Relaxed structures: F-43m BeTe(111)B on P63/mmc SrIn2P2(0001)

4 cells of BeTe(111)B on 4 of SrIn2P2(0001), with [01-1] along [11-20]; the film is strained by +2.9% and +2.9% in the plane and −1.0% along its normal. The learned potential PET-MAD placed the film on the substrate, for up to three pairs of terminations. DFT then relaxed up to 6 Å on each side of the interface, with the rest of the substrate held and the rest of the film rigid, and the same atoms of each slab alone.

The interface (28 Be, 24 In, 24 P, 12 Sr and 28 Te atoms), relaxed in r2SCAN+rVV10:
116
Lattice="8.2152 0 0 -4.1076 7.1145 0 0 0 60.48" pbc="T T F"
In 2.053 1.188 7.045
In 6.161 1.188 7.045
In 0 4.745 7.045
In 4.107 4.745 7.045
P 0 2.374 8.257
P 4.108 2.374 8.257
P -2.054 5.932 8.257
P 2.054 5.932 8.257
Sr 0 0.002 10.185
Sr 4.108 0.002 10.185
Sr -2.054 3.559 10.185
Sr 2.054 3.559 10.185
P 2.054 1.186 12.168
P 6.161 1.186 12.168
P 0 4.743 12.168
P 4.108 4.743 12.168
In 0 2.372 13.302
In 4.108 2.372 13.302
In -2.054 5.929 13.302
In 2.054 5.929 13.302
In 0 2.372 16.081
In 4.108 2.372 16.081
In -2.054 5.929 16.081
In 2.054 5.929 16.081
P 2.054 1.186 17.215
P 6.161 1.186 17.215
P 0 4.743 17.215
P 4.108 4.743 17.215
Sr 0 0 19.162
Sr 4.108 0 19.162
Sr -2.054 3.557 19.162
Sr 2.054 3.557 19.162
P 0 2.372 21.108
P 4.108 2.372 21.108
P -2.054 5.929 21.108
P 2.054 5.929 21.108
In 2.054 1.186 22.242
In 6.161 1.186 22.242
In 0 4.743 22.242
In 4.108 4.743 22.242
In 2.054 1.186 25.021
In 6.161 1.186 25.021
In 0 4.743 25.021
In 4.108 4.743 25.021
P 0 2.372 26.155
P 4.108 2.372 26.155
P -2.054 5.929 26.155
P 2.054 5.929 26.155
Sr -0.002 0.018 28.128
Sr 4.112 0.056 28.088
Sr -2.055 3.616 28.095
Sr 2.032 3.596 28.094
P 6.214 1.294 30.026
P -0.041 4.883 30.04
P 2.055 1.227 30.074
P 4.089 4.729 30.098
In 4.111 2.362 31.195
In 0.176 2.654 31.257
In -2.11 5.976 31.326
In 2.008 5.755 31.359
Be 6.881 0.832 32.017
Te 3.877 0.689 33.938
Te -2.283 4.211 33.969
Te 1.798 4.171 34.017
Te -0.244 0.586 34.135
Be 1.85 1.847 34.812
Be 3.862 5.301 34.841
Be -0.243 5.387 34.803
Be 5.884 1.859 34.856
Te 1.808 1.861 37.26
Te 5.914 1.872 37.283
Te -0.244 5.435 37.254
Te 3.863 5.414 37.279
Be -0.249 3.054 38.042
Be 3.858 3.054 38.042
Be -2.303 6.612 38.042
Be 1.805 6.612 38.042
Te -0.249 3.054 40.487
Te 3.858 3.054 40.487
Te -2.303 6.612 40.487
Te 1.805 6.612 40.487
Be -0.249 0.683 41.267
Be 3.858 0.683 41.267
Be -2.303 4.24 41.267
Be 1.805 4.24 41.267
Te -0.249 0.683 43.712
Te 3.858 0.683 43.712
Te -2.303 4.24 43.712
Te 1.805 4.24 43.712
Be 1.805 1.869 44.492
Be 5.912 1.869 44.492
Be -0.249 5.426 44.492
Be 3.859 5.426 44.492
Te 1.805 1.869 46.937
Te 5.912 1.869 46.937
Te -0.249 5.426 46.937
Te 3.858 5.426 46.937
Be -0.249 3.054 47.717
Be 3.858 3.054 47.717
Be -2.303 6.612 47.717
Be 1.805 6.612 47.717
Te -2.298 6.616 50.148
Te -0.251 3.055 50.153
Te 3.868 3.054 50.152
Te 1.807 6.622 50.152
Be 1.809 4.243 50.883
Be -0.24 0.682 50.969
Be 3.857 0.683 50.971
Be -2.3 4.25 50.971
Te -0.329 0.732 53.429
Te 3.942 0.729 53.433
Te -2.298 4.153 53.432
Te 1.811 4.239 53.382
Be 1.806 1.72 53.484
Be -0.369 5.498 53.483
Be 3.99 5.502 53.483

The strained slab of F-43m BeTe(111)B alone (28 Be and 28 Te atoms), relaxed in r2SCAN+rVV10:
56
Lattice="8.2152 0 0 -4.1076 7.1145 0 0 0 33.6" pbc="T T F"
Te -0.197 0.877 6.996
Te 3.908 0.88 6.989
Te -2.256 4.434 6.99
Te 1.848 4.44 6.989
Be 3.909 3.248 7.321
Be 1.749 2.008 7.937
Be 6.068 2.002 7.938
Be 3.904 5.741 7.937
Be -0.199 5.621 8.043
Te 1.846 2.066 10.387
Te 5.961 2.065 10.387
Te -0.205 5.625 10.42
Te 3.903 5.629 10.387
Be -0.207 3.255 11.17
Be 3.901 3.255 11.17
Be -2.26 6.812 11.17
Be 1.847 6.812 11.17
Te -0.207 3.255 13.615
Te 3.901 3.255 13.615
Te -2.26 6.813 13.615
Te 1.847 6.813 13.615
Be -0.207 0.884 14.395
Be 3.901 0.884 14.395
Be -2.26 4.441 14.395
Be 1.847 4.441 14.395
Te -0.207 0.884 16.84
Te 3.901 0.884 16.84
Te -2.261 4.441 16.84
Te 1.847 4.441 16.84
Be 1.847 2.069 17.62
Be 5.955 2.069 17.62
Be -0.207 5.627 17.62
Be 3.901 5.627 17.62
Te 1.847 2.07 20.065
Te 5.955 2.07 20.065
Te -0.207 5.627 20.065
Te 3.901 5.627 20.065
Be -0.207 3.255 20.845
Be 3.901 3.255 20.845
Be -2.26 6.812 20.845
Be 1.847 6.812 20.845
Te -0.208 3.256 23.281
Te 3.91 3.255 23.281
Te -2.255 6.817 23.276
Te 1.85 6.822 23.281
Be 1.851 4.444 24.012
Be -0.197 0.883 24.097
Be 3.899 0.884 24.099
Be -2.258 4.45 24.099
Te 1.854 4.44 26.51
Te -0.286 0.933 26.557
Te 3.984 0.93 26.561
Be 1.848 1.92 26.612
Te -2.255 4.354 26.56
Be -0.327 5.699 26.611
Be 4.033 5.703 26.611

The interface (28 Be, 24 In, 24 P, 12 Sr and 28 Te atoms), relaxed in r2SCAN+rVV10:
116
Lattice="8.2152 0 0 -4.1076 7.1145 0 0 0 64" pbc="T T F"
In 2.053 1.188 7.389
In 6.161 1.188 7.389
In 0 4.745 7.389
In 4.107 4.745 7.389
P 0 2.374 8.602
P 4.108 2.374 8.602
P -2.054 5.932 8.602
P 2.054 5.932 8.602
Sr 0 0.002 10.529
Sr 4.108 0.002 10.529
Sr -2.054 3.559 10.529
Sr 2.054 3.559 10.529
P 2.054 1.186 12.512
P 6.161 1.186 12.512
P 0 4.743 12.512
P 4.108 4.743 12.512
In 0 2.372 13.646
In 4.108 2.372 13.646
In -2.054 5.929 13.646
In 2.054 5.929 13.646
In 0 2.372 16.425
In 4.108 2.372 16.425
In -2.054 5.929 16.425
In 2.054 5.929 16.425
P 2.054 1.186 17.559
P 6.161 1.186 17.559
P 0 4.743 17.559
P 4.108 4.743 17.559
Sr 0 0 19.506
Sr 4.108 0 19.506
Sr -2.054 3.557 19.506
Sr 2.054 3.557 19.506
P 0 2.372 21.452
P 4.108 2.372 21.452
P -2.054 5.929 21.452
P 2.054 5.929 21.452
In 2.054 1.186 22.586
In 6.161 1.186 22.586
In 0 4.743 22.586
In 4.108 4.743 22.586
In 2.054 1.186 25.365
In 6.161 1.186 25.365
In 0 4.743 25.365
In 4.108 4.743 25.365
P 0 2.372 26.5
P 4.108 2.372 26.5
P -2.054 5.929 26.5
P 2.054 5.929 26.5
Sr 4.101 0.002 28.432
Sr -0.012 0.055 28.435
Sr -2.032 3.558 28.423
Sr 2.012 3.563 28.442
P 6.226 1.249 30.319
P -0.013 4.623 30.439
P 4.098 4.789 30.379
P 1.821 1.372 30.7
In 4.144 2.328 31.187
In -1.97 5.994 31.201
In 1.949 6.013 31.198
In 0.677 2.174 33.127
Te 4.261 2.471 34.015
Te -1.967 6.039 34.031
Te 2.106 6.054 33.996
Be -0.028 0.2 34.492
Be 2.098 3.706 34.486
Be 4.206 0.109 34.785
Be 5.92 3.876 34.901
Te 0.015 0.203 37.036
Te 2.053 3.697 37.033
Te 4.13 0.156 37.191
Te -2.02 3.713 37.219
Be 6.196 1.324 37.91
Be 2.045 1.366 37.891
Be 0.057 4.901 37.907
Be 4.065 4.946 37.874
Te 2.064 1.355 40.345
Te 6.172 1.355 40.345
Te 0.011 4.912 40.345
Te 4.118 4.912 40.345
Be 0.011 2.54 41.125
Be 4.118 2.54 41.125
Be -2.043 6.097 41.125
Be 2.064 6.097 41.125
Te 0.011 2.54 43.57
Te 4.118 2.54 43.57
Te -2.043 6.098 43.57
Te 2.064 6.098 43.57
Be 0.011 0.168 44.35
Be 4.118 0.168 44.35
Be -2.043 3.726 44.35
Be 2.064 3.726 44.35
Te 0.011 0.169 46.795
Te 4.118 0.169 46.795
Te -2.043 3.726 46.795
Te 2.064 3.726 46.795
Be 2.064 1.354 47.575
Be 6.172 1.354 47.575
Be 0.011 4.911 47.575
Be 4.118 4.911 47.575
Te 2.064 1.355 50.02
Te 6.172 1.355 50.02
Te 0.011 4.912 50.02
Te 4.118 4.912 50.02
Be 2.065 6.097 50.741
Be 0.008 2.541 50.783
Be 4.116 2.537 50.757
Be -2.042 6.1 50.759
Te 4.154 2.551 53.248
Te -0.035 2.571 53.306
Te -2.032 6.066 53.252
Te 2.087 6.091 53.313
Be 0.089 0.21 53.487
Be 4.079 0.194 53.472
Be 2.068 3.646 53.487
Be -2.103 3.761 54.367
Te 5.906 3.864 56.575

The strained slab of F-43m BeTe(111)B alone (28 Be and 28 Te atoms), relaxed in r2SCAN+rVV10:
56
Lattice="8.2152 0 0 -4.1076 7.1145 0 0 0 35.84" pbc="T T F"
Te 4.112 2.707 6.524
Te -2.029 6.3 6.524
Te 2.035 6.302 6.52
Be 4.109 0.361 7.477
Be 2.567 4.213 7.536
Be 5.649 4.215 7.533
Be 4.111 6.886 7.536
Te 0 0.383 9.871
Te 4.107 0.363 9.898
Te -2.037 3.909 9.87
Te 2.036 3.91 9.871
Be 2.075 1.536 10.649
Be 6.136 1.537 10.649
Be -0.004 5.133 10.649
Be 4.105 5.107 10.66
Te 2.051 1.549 13.099
Te 6.159 1.549 13.099
Te -0.003 5.106 13.099
Te 4.105 5.106 13.099
Be -0.002 2.734 13.879
Be 4.105 2.734 13.879
Be -2.056 6.292 13.879
Be 2.051 6.292 13.879
Te -0.002 2.735 16.324
Te 4.105 2.735 16.324
Te -2.056 6.292 16.324
Te 2.051 6.292 16.324
Be -0.002 0.363 17.104
Be 4.105 0.363 17.104
Be -2.056 3.92 17.104
Be 2.051 3.92 17.104
Te -0.002 0.363 19.549
Te 4.105 0.363 19.549
Te -2.056 3.92 19.549
Te 2.051 3.92 19.549
Be 2.051 1.548 20.329
Be 6.159 1.548 20.329
Be -0.002 5.106 20.329
Be 4.105 5.106 20.329
Te 2.051 1.549 22.774
Te 6.159 1.549 22.774
Te -0.003 5.106 22.774
Te 4.105 5.106 22.774
Be -0.005 2.735 23.538
Be 4.103 2.731 23.511
Be -2.055 6.295 23.513
Be 2.052 6.291 23.495
Te 4.141 2.746 26.002
Te -2.045 6.261 26.006
Te -0.048 2.765 26.06
Te 2.074 6.285 26.067
Be 0.076 0.405 26.241
Be 4.066 0.389 26.227
Be 2.055 3.84 26.242
Be -2.116 3.956 27.121
Te -2.322 4.059 29.33
